Relaxed point defects in LiCs2Ge3As (R3m)

Each is one defect in a periodic cell, named by the atoms that it adds and removes. Nearby atoms may have rearranged, and its site needn't be the most stable one. Unless it was free, the lattice is the bulk crystal's, which may come from another functional.

As in place of one Li atom (As9Cs16Ge24Li7, charge +2), relaxed in r2SCAN:
56
Lattice="-6.8685 -3.9655 -10.8011 0 -7.9311 10.8011 -6.8685 3.9655 10.8011" pbc="T T T"
As -6.812 -4.035 -9.417
As -6.836 -3.929 -6.503
Ge -6.895 -6.461 -6.078
Ge -9.03 -2.741 -6.033
Ge -4.701 -2.659 -5.907
As -6.85 -7.785 -3.899
As -10.187 -2.05 -3.886
As -3.438 -2.009 -3.835
Cs -6.86 -3.955 -2.533
Li -6.854 -7.91 -1.23
Li -10.254 -2.002 -1.239
Li -3.451 -2 -1.206
Ge -12.467 -0.742 -0.731
Ge -6.887 -10.441 -0.619
Ge -1.267 -0.744 -0.637
Ge -9.033 -6.683 -0.526
Ge -4.683 -6.683 -0.502
Ge -10.305 -4.494 -0.525
Ge -3.433 -4.502 -0.507
Ge -8.127 -0.708 -0.511
Ge -5.605 -0.719 -0.52
Cs -6.919 -3.976 1.359
As -10.305 -5.958 1.514
As -3.41 -5.972 1.528
As -6.868 0.021 1.52
Cs -6.875 -7.879 2.61
Cs -10.274 -2.003 2.601
Cs -3.499 -2.019 2.6
Li -10.235 -5.919 4.094
Li -3.469 -5.904 4.108
Li -6.855 -0.056 4.1
Ge -10.205 -8.46 4.918
Ge -3.468 -8.428 4.941
Ge -8.122 -4.687 4.894
Ge -5.601 -4.696 4.888
Ge -12.409 -4.604 4.916
Ge -1.29 -4.632 4.941
Ge -6.872 -2.507 4.887
Ge -9.07 1.176 4.913
Ge -4.653 1.192 4.932
Cs -6.902 -7.892 6.765
Cs -10.295 -2.01 6.773
Cs -3.507 -2.014 6.753
As -6.866 -3.966 6.927
Cs -10.277 -5.931 8.121
Cs -3.521 -5.9 8.142
Cs -6.874 -0.075 8.123
Li -6.855 -3.96 9.542
Ge -6.879 -6.455 10.278
Ge -9.027 -2.731 10.279
Ge -4.691 -2.711 10.279
Cs -6.909 -0.016 12.042
Cs -10.369 -5.972 12.078
Cs -3.473 -5.964 12.061
Cs -6.875 -3.967 13.389
Cs -7.011 -3.981 17.52

As in place of one Li atom (As9Cs16Ge24Li7, charge -2), loosely relaxed in r2SCAN:
56
Lattice="-6.8685 -3.9655 -10.8011 0 -7.9311 10.8011 -6.8685 3.9655 10.8011" pbc="T T T"
As -7.028 -4.074 -9.214
As -6.001 -4.066 -6.25
Ge -7.065 -6.482 -6.094
Ge -4.404 -2.361 -6.044
Ge -8.893 -2.904 -5.421
As -6.965 -7.893 -3.971
As -3.205 -1.679 -3.859
As -10.758 -1.891 -3.825
Cs -6.848 -4.036 -2.72
Li -6.885 -8.046 -1.319
Li -10.386 -1.991 -1.285
Li -3.439 -1.982 -1.308
Ge -1.335 -0.745 -0.667
Ge -4.732 -6.713 -0.601
Ge -3.497 -4.516 -0.594
Ge -8.173 -0.75 -0.573
Ge -6.924 -10.513 -0.481
Ge -9.032 -6.722 -0.511
Ge -10.3 -4.516 -0.503
Ge -12.565 -0.816 -0.457
Ge -5.643 -0.78 -0.531
Cs -6.962 -4.028 1.323
As -3.478 -5.995 1.44
As -10.301 -5.994 1.534
As -6.944 -0.032 1.485
Cs -10.413 -1.904 2.669
Cs -3.411 -1.945 2.696
Cs -6.878 -8.239 2.754
Li -3.544 -5.758 4.03
Li -6.778 0.074 4.123
Li -10.357 -6.046 4.182
Ge -12.537 -4.662 4.804
Ge -5.711 -4.664 4.845
Ge -4.54 1.213 4.757
Ge -10.065 -8.579 4.93
Ge -3.126 -8.104 4.892
Ge -1.326 -4.898 4.868
Ge -8.239 -4.635 4.888
Ge -6.97 -2.452 4.864
Ge -8.791 1.507 4.916
Cs -10.443 -1.866 6.601
Cs -6.764 -8.007 6.704
Cs -3.549 -2.037 6.734
As -6.93 -3.928 6.902
Cs -10.343 -6.005 8.042
Cs -6.93 0.114 8.04
Cs -3.386 -5.93 8.093
Li -6.861 -3.973 9.538
Ge -6.898 -6.501 10.242
Ge -9.067 -2.733 10.198
Ge -4.692 -2.732 10.297
Cs -10.376 -5.986 12.095
Cs -3.472 -6.042 12.109
Cs -6.997 -0.027 12.077
Cs -6.759 -3.986 13.506
Cs -6.788 -3.856 17.538

As in place of one Li atom (As9Cs16Ge24Li7, charge +1, atomic moments summing to 0.5 μB), relaxed in r2SCAN:
56
Lattice="-6.8685 -3.9655 -10.8011 0 -7.9311 10.8011 -6.8685 3.9655 10.8011" pbc="T T T"
As -6.958 -4.082 -9.349
As -6.574 -4.035 -6.179
Ge -8.809 -2.779 -6.099
Ge -7.201 -6.558 -5.987
Ge -4.736 -2.313 -5.924
As -6.971 -7.995 -3.898
As -10.039 -2.124 -3.932
As -3.344 -1.816 -3.872
Cs -6.903 -3.945 -2.498
Li -6.872 -7.972 -1.252
Li -10.29 -1.992 -1.27
Li -3.45 -1.976 -1.264
Ge -1.258 -0.756 -0.7
Ge -6.873 -10.476 -0.554
Ge -4.711 -6.67 -0.554
Ge -3.461 -4.488 -0.551
Ge -12.473 -0.772 -0.57
Ge -9.033 -6.685 -0.52
Ge -10.314 -4.497 -0.521
Ge -8.151 -0.703 -0.5
Ge -5.623 -0.727 -0.51
Cs -6.966 -3.953 1.369
As -10.308 -5.962 1.52
As -3.443 -5.963 1.478
As -6.885 0.017 1.531
Cs -6.863 -7.877 2.604
Cs -10.393 -1.95 2.63
Cs -3.492 -2.018 2.587
Li -3.569 -5.819 4.05
Li -10.311 -5.945 4.123
Li -6.842 0.03 4.126
Ge -10.058 -8.533 4.88
Ge -3.178 -8.244 4.911
Ge -1.277 -4.977 4.913
Ge -12.48 -4.582 4.867
Ge -8.213 -4.631 4.908
Ge -5.689 -4.638 4.87
Ge -6.964 -2.447 4.893
Ge -4.438 1.07 4.869
Ge -9.112 1.234 4.863
Cs -10.448 -1.916 6.718
Cs -6.857 -7.815 6.781
Cs -3.54 -2.092 6.764
As -6.926 -3.918 6.926
Cs -10.293 -5.895 8.121
Cs -3.427 -5.95 8.117
Cs -6.908 -0.063 8.115
Li -6.854 -3.964 9.541
Ge -9.047 -2.718 10.235
Ge -6.884 -6.459 10.29
Ge -4.69 -2.719 10.284
Cs -3.45 -5.987 12.032
Cs -10.393 -5.953 12.088
Cs -6.945 -0.028 12.067
Cs -6.835 -3.989 13.381
Cs -6.68 -4.098 17.544

As in place of one Li atom (As9Cs16Ge24Li7, charge -1, atomic moments summing to 0.5 μB), relaxed in r2SCAN:
56
Lattice="-6.8685 -3.9655 -10.8011 0 -7.9311 10.8011 -6.8685 3.9655 10.8011" pbc="T T T"
As -6.994 -4.081 -9.272
Ge -7.149 -6.515 -6.031
As -6.024 -4.116 -6.016
Ge -8.842 -2.957 -6.004
Ge -4.578 -2.173 -5.893
As -7.007 -7.972 -3.941
As -10.154 -2.132 -3.943
As -3.145 -1.622 -3.846
Cs -6.957 -4.002 -2.594
Li -6.889 -8.032 -1.306
Li -10.369 -1.993 -1.294
Li -3.46 -1.982 -1.298
Ge -1.316 -0.758 -0.662
Ge -4.739 -6.706 -0.573
Ge -3.502 -4.513 -0.575
Ge -6.922 -10.507 -0.52
Ge -9.037 -6.706 -0.523
Ge -10.322 -4.513 -0.511
Ge -12.544 -0.8 -0.51
Ge -5.664 -0.768 -0.537
Ge -8.194 -0.732 -0.528
Cs -6.985 -3.99 1.343
As -10.308 -5.987 1.525
As -3.484 -5.984 1.462
As -6.928 -0.025 1.508
Cs -3.461 -1.978 2.631
Cs -6.878 -8.051 2.664
Cs -10.46 -1.918 2.695
Li -3.585 -5.744 4.03
Li -6.834 0.067 4.135
Li -10.354 -6.017 4.179
Ge -10.06 -8.591 4.832
Ge -12.53 -4.639 4.835
Ge -4.588 1.214 4.833
Ge -3.006 -8.076 4.89
Ge -1.305 -4.982 4.861
Ge -8.255 -4.622 4.908
Ge -5.729 -4.641 4.861
Ge -6.997 -2.439 4.873
Ge -8.943 1.435 4.875
Cs -6.885 -7.899 6.731
Cs -3.546 -2.045 6.7
Cs -10.439 -1.915 6.701
As -6.948 -3.901 6.917
Cs -10.326 -5.935 8.113
Cs -3.394 -5.935 8.095
Cs -6.911 0.059 8.057
Li -6.868 -3.976 9.543
Ge -9.073 -2.735 10.229
Ge -6.914 -6.489 10.272
Ge -4.695 -2.736 10.286
Cs -3.456 -6.045 12.078
Cs -6.993 -0.027 12.083
Cs -10.418 -5.99 12.151
Cs -6.764 -4 13.438
Cs -6.581 -3.997 17.537

As in place of one Ge atom (As9Cs16Ge23Li8, charge -1), relaxed in r2SCAN:
56
Lattice="-6.8685 -3.9655 -10.8011 0 -7.9311 10.8011 -6.8685 3.9655 10.8011" pbc="T T T"
As -6.742 -3.984 -9.284
Li -6.747 -3.908 -6.652
Ge -6.874 -6.453 -5.959
Ge -9.012 -2.686 -5.966
Ge -4.574 -2.72 -5.734
As -6.87 -7.924 -3.915
As -10.334 -1.989 -3.94
As -4.221 -1.538 -3.536
Cs -6.879 -3.906 -2.74
Li -6.86 -7.933 -1.274
Li -10.217 -1.971 -1.291
Li -3.282 -2.047 -1.265
Ge -5.499 -0.792 -0.669
Ge -10.304 -4.488 -0.551
Ge -12.399 -0.735 -0.561
Ge -6.836 -10.451 -0.527
Ge -9.029 -6.687 -0.547
Ge -4.678 -6.687 -0.53
Ge -3.414 -4.51 -0.495
Ge -8.025 -0.774 -0.534
Ge -1.191 -0.754 -0.476
Cs -6.894 -3.976 1.266
As -10.295 -5.953 1.491
As -3.396 -6.028 1.512
As -6.792 -0.045 1.5
Cs -3.447 -1.988 2.634
Cs -6.804 -7.974 2.712
Cs -10.226 -1.861 2.693
Li -3.413 -6.053 4.144
Li -10.292 -5.935 4.122
Li -6.897 0.034 4.052
As -8.946 1.224 4.744
Ge -10.367 -8.464 4.812
Ge -12.467 -4.688 4.848
Ge -5.609 -4.714 4.836
Ge -1.261 -4.68 4.844
Ge -8.14 -4.615 4.832
Ge -6.815 -2.475 4.809
Ge -4.679 1.209 4.815
Ge -3.367 -8.529 5.076
Cs -7.245 -7.731 6.721
Cs -3.462 -1.999 6.693
Cs -10.338 -1.915 6.717
As -6.864 -3.914 6.867
Cs -6.945 0.027 8
Cs -3.485 -5.989 8.059
Cs -10.402 -5.89 8.115
Li -6.844 -4.018 9.521
Ge -9.017 -2.751 10.246
Ge -6.771 -6.526 10.267
Ge -4.69 -2.712 10.258
Cs -3.456 -5.992 12.065
Cs -6.871 -0.046 12.094
Cs -10.272 -5.982 12.159
Cs -6.933 -4.101 13.494
Cs -6.952 -4.023 17.521

As in place of one Ge atom (As21Cs40Ge59Li20, charge +1), relaxed in r2SCAN:
140
Lattice="-3.4343 5.9483 -16.2017 10.3028 -9.9139 -10.8011 -17.1713 -1.9828 -5.4006" pbc="T T T"
As -10.296 -5.951 -30.882
Li -10.303 -5.951 -28.253
Li -3.403 -5.864 -28.296
Ge -8.134 -4.699 -27.53
Ge -5.612 -4.735 -27.522
Ge -1.236 -4.709 -27.524
Ge 1.284 -4.689 -27.529
Ge -13.733 -2.517 -27.531
Cs -6.976 -7.864 -25.685
Cs -10.298 -1.982 -25.727
Cs -3.409 -1.986 -25.724
As -6.866 -3.975 -25.481
As 0.017 -3.967 -25.48
Cs -13.732 -0.014 -24.393
Cs -10.369 -5.917 -24.318
Cs -3.409 -5.861 -24.278
Cs 3.474 -5.92 -24.326
Li -17.168 1.981 -22.859
Li -6.871 -3.966 -22.845
Li 0.007 -3.962 -22.847
Ge -5.607 -8.661 -22.175
Ge -8.129 -8.671 -22.124
Ge -6.869 -6.478 -22.126
Ge 0.008 -6.47 -22.128
Ge -11.572 -2.711 -22.123
Ge -9.049 -2.707 -22.105
Ge -4.697 -2.718 -22.13
Ge -2.173 -2.717 -22.13
Ge 2.179 -2.719 -22.127
Ge 4.7 -2.717 -22.129
Ge -10.308 -0.523 -22.124
Ge -3.435 -0.535 -22.128
Ge -19.339 3.238 -22.133
Cs -13.729 0.002 -20.408
Cs -10.278 -5.959 -20.325
Cs -3.409 -5.941 -20.306
Cs 3.45 -5.937 -20.32
Cs -6.83 -0.005 -20.33
Cs 0.014 -0.022 -20.334
As -6.83 -7.956 -20.097
As 0.002 -7.932 -20.088
As -10.332 -1.967 -20.069
As -3.434 -1.992 -20.083
As 3.44 -1.986 -20.083
As -13.733 3.949 -20.088
Cs -17.246 2.026 -19.009
Cs -10.242 2.029 -18.976
Cs -6.839 -3.973 -18.94
Cs 0.003 -3.968 -18.944
Cs -3.435 1.978 -18.948
Li -6.869 -7.932 -17.452
Li 0.003 -7.929 -17.45
Li -10.255 -2.013 -17.469
Li -3.442 -1.987 -17.452
Li 3.436 -1.987 -17.458
Li -6.852 3.967 -17.452
Li 6.869 -7.936 -17.446
Ge -6.868 -10.443 -16.726
Ge -9.05 -6.653 -16.738
Ge -4.697 -6.683 -16.729
Ge -2.176 -6.679 -16.732
Ge 2.176 -6.679 -16.727
Ge 4.698 -6.675 -16.73
Ge -10.338 -4.484 -16.717
Ge -3.439 -4.496 -16.731
Ge 3.433 -4.493 -16.729
Ge -15.04 -0.704 -16.724
As -12.529 -0.696 -16.705
Ge -8.158 -0.707 -16.718
Ge -5.636 -0.736 -16.738
Ge -1.263 -0.731 -16.729
Ge 1.259 -0.735 -16.743
Ge -13.783 1.481 -16.726
Ge -6.87 1.462 -16.73
Ge -0.001 1.453 -16.739
Ge -4.688 5.215 -16.726
Cs -3.422 -9.9 -14.93
Cs -13.74 -4.056 -14.899
Cs -6.839 -3.982 -14.926
Cs -0.008 -3.985 -14.936
Cs -10.218 2.042 -14.898
Cs -3.428 1.979 -14.935
As -3.435 -5.951 -14.684
As -10.306 -5.948 -14.679
As 3.439 -5.948 -14.682
As -13.752 0.012 -14.694
As -6.875 0.005 -14.681
As 0.015 0.001 -14.69
Cs 3.42 -2.054 -13.574
Cs 6.876 -7.95 -13.535
Cs -6.866 -7.94 -13.54
Cs 0.007 -7.917 -13.55
Cs -10.243 -2.022 -13.493
Cs -3.446 -2.011 -13.543
Li -3.433 -5.959 -12.053
Li 3.437 -5.959 -12.052
Li -0.053 -0.071 -12.094
Li -10.297 -5.96 -12.048
Li -6.852 -0.005 -12.047
Li -13.71 -0.018 -11.946
Ge -3.412 -8.48 -11.335
Ge 3.442 -8.464 -11.328
Ge -12.475 -4.713 -11.33
Ge -8.13 -4.703 -11.328
Ge -5.608 -4.705 -11.331
Ge -1.261 -4.705 -11.324
Ge 1.26 -4.717 -11.326
Ge 5.6 -4.703 -11.322
Ge -13.738 -2.531 -11.347
Ge -6.864 -2.517 -11.331
Ge 0.012 -2.528 -11.322
Ge -4.661 1.235 -11.333
Ge -11.547 1.255 -11.342
Ge -9.024 1.26 -11.325
Ge -2.136 1.273 -11.317
Ge -3.434 3.438 -11.327
Cs 6.901 -7.936 -9.515
Cs -10.289 -1.985 -9.511
Cs -3.43 -2.003 -9.521
As -13.736 -3.968 -9.291
As -6.868 -3.971 -9.284
As 0.004 -3.98 -9.276
As -3.422 1.979 -9.279
Cs 3.439 -6.001 -8.12
Cs -3.429 -5.948 -8.129
Cs -0.069 -0.07 -8.078
Cs -13.736 -0.003 -8.104
Cs -6.855 -0.005 -8.132
Li -6.861 -3.967 -6.658
Li -0.002 -3.978 -6.645
Ge -11.56 -2.717 -5.937
Ge -9.035 -2.712 -5.936
Ge -4.693 -2.715 -5.927
Ge -2.172 -2.717 -5.928
Ge 2.17 -2.73 -5.926
Ge -10.301 -0.53 -5.925
Ge -3.432 -0.531 -5.927
Cs -6.845 0.025 -4.131
Cs 0.013 -0.017 -4.102
As -3.43 -1.986 -3.881

Ge in place of one As atom (As19Cs40Ge61Li20, charge -1), relaxed in r2SCAN:
140
Lattice="-3.4343 5.9483 -16.2017 10.3028 -9.9139 -10.8011 -17.1713 -1.9828 -5.4006" pbc="T T T"
Ge -10.309 -5.958 -30.824
Li -10.297 -5.947 -28.259
Li -3.436 -5.947 -28.255
Ge -8.132 -4.698 -27.491
Ge -5.61 -4.695 -27.527
Ge -1.263 -4.698 -27.535
Ge 1.264 -4.705 -27.543
Ge -13.73 -2.513 -27.523
Cs -10.298 -1.983 -25.73
Cs -3.421 -1.989 -25.727
As 0.007 -3.974 -25.492
As -6.834 -3.944 -25.465
Cs -10.297 -5.95 -24.341
Cs -3.44 -5.95 -24.341
Cs -13.753 0.002 -24.336
Li 0.013 -3.964 -22.858
Li -17.231 2.017 -22.863
Li -6.865 -3.961 -22.847
Ge -6.871 -6.466 -22.155
Ge -8.13 -8.656 -22.138
Ge -5.611 -8.654 -22.145
Ge 0.002 -6.474 -22.13
Ge -11.567 -2.714 -22.124
Ge -9.044 -2.71 -22.13
Ge -4.694 -2.716 -22.126
Ge -2.171 -2.717 -22.136
Ge 2.181 -2.714 -22.119
Ge 4.704 -2.715 -22.092
Ge -10.308 -0.525 -22.13
Ge -3.432 -0.529 -22.133
Ge -19.344 3.231 -22.095
Cs -10.29 -5.964 -20.32
Cs -3.436 -5.965 -20.321
Cs 3.443 -5.944 -20.33
Cs -13.757 0.015 -20.318
Cs -6.854 0.011 -20.32
Cs 0 0.009 -20.32
As -6.865 -7.908 -20.101
As 0 -7.933 -20.085
As -10.302 -1.978 -20.081
As -3.424 -1.982 -20.086
As 3.41 -1.964 -20.06
As -13.745 3.96 -20.089
Cs -17.232 2.014 -18.958
Cs -6.867 -3.98 -18.929
Cs -0.002 -3.958 -18.937
Cs -10.294 1.99 -18.937
Cs -3.432 2.064 -18.904
Li -6.862 -8.007 -17.462
Li -0.007 -7.934 -17.451
Li -3.432 -1.98 -17.452
Li -6.808 3.995 -17.465
Li 6.869 -7.934 -17.439
Li -10.295 -1.988 -17.448
Li 3.428 -1.977 -17.44
Ge -6.87 -10.439 -16.687
Ge -9.026 -6.679 -16.741
Ge -4.708 -6.674 -16.737
Ge -2.183 -6.678 -16.734
Ge 2.166 -6.678 -16.729
Ge 4.69 -6.674 -16.731
Ge -10.296 -4.495 -16.733
Ge -3.44 -4.488 -16.734
Ge 3.426 -4.49 -16.729
Ge -14.993 -0.731 -16.729
Ge -12.469 -0.729 -16.733
Ge -8.13 -0.736 -16.729
Ge -5.607 -0.721 -16.737
Ge -1.265 -0.722 -16.729
Ge 1.258 -0.727 -16.727
Ge -13.734 1.455 -16.731
Ge -6.879 1.46 -16.739
Ge -0.001 1.464 -16.735
Ge -4.703 5.213 -16.694
Cs -3.5 -9.953 -14.922
Cs -13.719 -3.972 -14.924
Cs -6.862 -3.979 -14.916
Cs -0.01 -3.958 -14.925
Cs -17.167 1.987 -14.931
Cs -10.278 1.993 -14.92
Cs -3.434 2.054 -14.924
As -10.286 -5.955 -14.691
As -3.443 -5.947 -14.689
As 3.429 -5.948 -14.684
As -13.727 -0.002 -14.684
As -6.866 0.005 -14.689
As -0.005 0.011 -14.684
Cs -6.87 -7.995 -13.559
Cs -6.814 3.996 -13.56
Cs -0.031 -7.955 -13.546
Cs 6.941 -7.977 -13.502
Cs -10.297 -1.991 -13.54
Cs 3.436 -1.981 -13.533
Cs -3.438 -1.946 -13.547
Li -10.292 -5.958 -12.059
Li -3.435 -5.952 -12.056
Li 3.445 -5.953 -12.05
Li -6.859 0.007 -12.055
Li -0.001 0.009 -12.052
Li -13.736 -0.003 -12.049
Ge -12.463 -4.703 -11.358
Ge -3.436 -8.459 -11.326
Ge 3.44 -8.464 -11.334
Ge -8.129 -4.694 -11.332
Ge -5.608 -4.692 -11.332
Ge -1.259 -4.696 -11.336
Ge 1.264 -4.695 -11.337
Ge 5.621 -4.703 -11.333
Ge -13.73 -2.517 -11.34
Ge -6.87 -2.505 -11.332
Ge 0.002 -2.508 -11.334
Ge -11.564 1.253 -11.33
Ge -9.039 1.255 -11.33
Ge -4.694 1.26 -11.319
Ge -2.174 1.264 -11.323
Ge -3.435 3.448 -11.289
Cs 6.934 -7.969 -9.525
Cs -10.313 -1.982 -9.519
Cs -3.432 -1.976 -9.526
As -13.71 -3.983 -9.303
As -6.87 -3.961 -9.286
As 0.002 -3.967 -9.289
As -3.432 1.951 -9.26
Cs 3.473 -5.967 -8.144
Cs -3.437 -5.949 -8.137
Cs -13.811 -0.046 -8.1
Cs -6.867 -0.004 -8.134
Cs -0.004 0.005 -8.087
Li -6.876 -3.966 -6.655
Li 0.002 -3.964 -6.651
Ge -4.707 -2.72 -5.958
Ge -11.572 -2.72 -5.935
Ge -9.047 -2.713 -5.934
Ge -2.182 -2.713 -5.943
Ge 2.184 -2.718 -5.942
Ge -10.314 -0.531 -5.93
Ge -3.445 -0.532 -5.935
Cs -6.859 -0.003 -4.122
Cs 0.001 -0.002 -4.025
As -3.461 -2.004 -3.901

One Li vacancy (As20Cs40Ge60Li19, charge -1), relaxed in r2SCAN:
139
Lattice="-3.4343 5.9483 -16.2017 10.3028 -9.9139 -10.8011 -17.1713 -1.9828 -5.4006" pbc="T T T"
As -10.302 -5.951 -30.872
Li -3.458 -5.934 -28.246
Ge -8.198 -4.73 -27.466
Ge -5.639 -4.702 -27.544
Ge -1.266 -4.7 -27.533
Ge 1.258 -4.695 -27.535
Ge -13.705 -2.539 -27.546
Cs -10.295 -2.004 -25.722
Cs -3.442 -1.986 -25.729
As -0.005 -3.969 -25.487
As -6.819 -3.933 -25.478
Cs -10.302 -5.946 -24.458
Cs -3.457 -5.936 -24.355
Cs -13.73 -0.033 -24.351
Cs 3.533 -5.893 -24.302
Li -6.86 -3.961 -22.863
Li 0.031 -3.954 -22.849
Li -17.182 1.989 -22.848
Ge -8.128 -8.658 -22.126
Ge -5.606 -8.657 -22.13
Ge -6.868 -6.472 -22.13
Ge 0.001 -6.472 -22.131
Ge 4.774 -2.758 -22.08
Ge -11.562 -2.712 -22.125
Ge -9.039 -2.709 -22.126
Ge -4.69 -2.716 -22.116
Ge -2.167 -2.715 -22.134
Ge 2.214 -2.734 -22.143
Ge -10.304 -0.524 -22.126
Ge -3.428 -0.529 -22.132
Ge -19.353 3.24 -22.144
Cs -10.294 -5.95 -20.353
Cs -3.423 -5.95 -20.324
Cs 3.465 -5.934 -20.322
Cs -13.761 0.016 -20.316
Cs -6.856 0 -20.325
Cs 0.039 -0.016 -20.326
As -6.864 -7.926 -20.081
As 0.002 -7.932 -20.085
As -10.302 -1.978 -20.078
As -3.414 -1.978 -20.08
As 3.404 -1.967 -20.083
As -13.736 3.964 -20.083
Cs 0.03 -3.952 -18.954
Cs -6.871 -3.97 -18.934
Cs -17.281 2.044 -18.896
Cs -10.309 1.983 -18.931
Cs -3.422 1.997 -18.919
Li 0.002 -7.93 -17.45
Li 6.873 -7.931 -17.464
Li 3.437 -1.981 -17.467
Li -6.869 -7.947 -17.445
Li -10.307 -1.982 -17.448
Li -3.43 -1.98 -17.448
Li -6.857 3.973 -17.445
Ge -6.873 -10.448 -16.738
Ge -9.045 -6.679 -16.735
Ge -4.701 -6.679 -16.727
Ge -2.178 -6.679 -16.733
Ge 2.174 -6.677 -16.725
Ge 4.698 -6.675 -16.723
Ge -10.308 -4.493 -16.734
Ge -3.439 -4.491 -16.732
Ge 3.436 -4.49 -16.724
Ge -15.007 -0.728 -16.726
Ge -12.482 -0.724 -16.734
Ge -8.134 -0.732 -16.729
Ge -5.611 -0.728 -16.733
Ge -1.259 -0.727 -16.727
Ge 1.265 -0.728 -16.721
Ge -13.747 1.461 -16.728
Ge -6.874 1.457 -16.728
Ge 0 1.458 -16.728
Ge -4.692 5.22 -16.737
Cs -3.46 -9.93 -14.899
Cs -13.736 -3.964 -14.92
Cs -6.861 -3.993 -14.91
Cs -0.001 -3.963 -14.925
Cs -17.19 2.002 -14.918
Cs -10.28 1.999 -14.914
Cs -3.43 2.016 -14.9
As -10.303 -5.948 -14.686
As -3.435 -5.945 -14.684
As 3.433 -5.948 -14.677
As -13.739 0.002 -14.683
As -6.87 -0.002 -14.684
As -0.001 0.005 -14.679
Cs -6.867 -8.051 -13.496
Cs -0.034 -7.949 -13.523
Cs 6.886 -7.94 -13.518
Cs -10.297 -1.985 -13.535
Cs 3.431 -1.977 -13.538
Cs -3.438 -1.944 -13.524
Li -10.294 -5.984 -12.046
Li -3.435 -5.969 -12.045
Li 3.43 -5.949 -12.046
Li -13.734 -0.001 -12.049
Li -6.844 0.013 -12.045
Li -0.027 0.02 -12.043
Ge -3.46 -8.475 -11.342
Ge 3.428 -8.46 -11.33
Ge -12.463 -4.698 -11.336
Ge -8.134 -4.697 -11.328
Ge -5.61 -4.692 -11.334
Ge -1.269 -4.685 -11.332
Ge 1.255 -4.688 -11.333
Ge 5.605 -4.698 -11.331
Ge -13.729 -2.513 -11.33
Ge -6.876 -2.507 -11.334
Ge -0.004 -2.5 -11.33
Ge -11.563 1.254 -11.33
Ge -9.038 1.257 -11.332
Ge -4.693 1.288 -11.339
Ge -2.183 1.296 -11.342
Ge -3.442 3.525 -11.271
Cs 6.9 -7.952 -9.503
Cs -10.292 -1.982 -9.515
Cs -3.435 -1.953 -9.527
As -13.723 -3.973 -9.286
As -6.869 -3.961 -9.286
As -0.004 -3.96 -9.285
As -3.438 1.939 -9.278
Cs -3.435 -5.966 -8.156
Cs -6.844 0.016 -8.153
Cs 3.464 -5.976 -8.126
Cs -13.756 -0.013 -8.114
Cs -0.024 0.023 -8.144
Li -6.867 -3.965 -6.653
Li 0.006 -3.966 -6.651
Ge -11.567 -2.714 -5.926
Ge -9.042 -2.712 -5.931
Ge -4.695 -2.713 -5.932
Ge -2.173 -2.711 -5.931
Ge 2.184 -2.718 -5.93
Ge -10.308 -0.526 -5.927
Ge -3.434 -0.525 -5.919
Cs -6.865 0.004 -4.121
Cs 0.011 0.001 -4.123
As -3.437 -1.993 -3.88
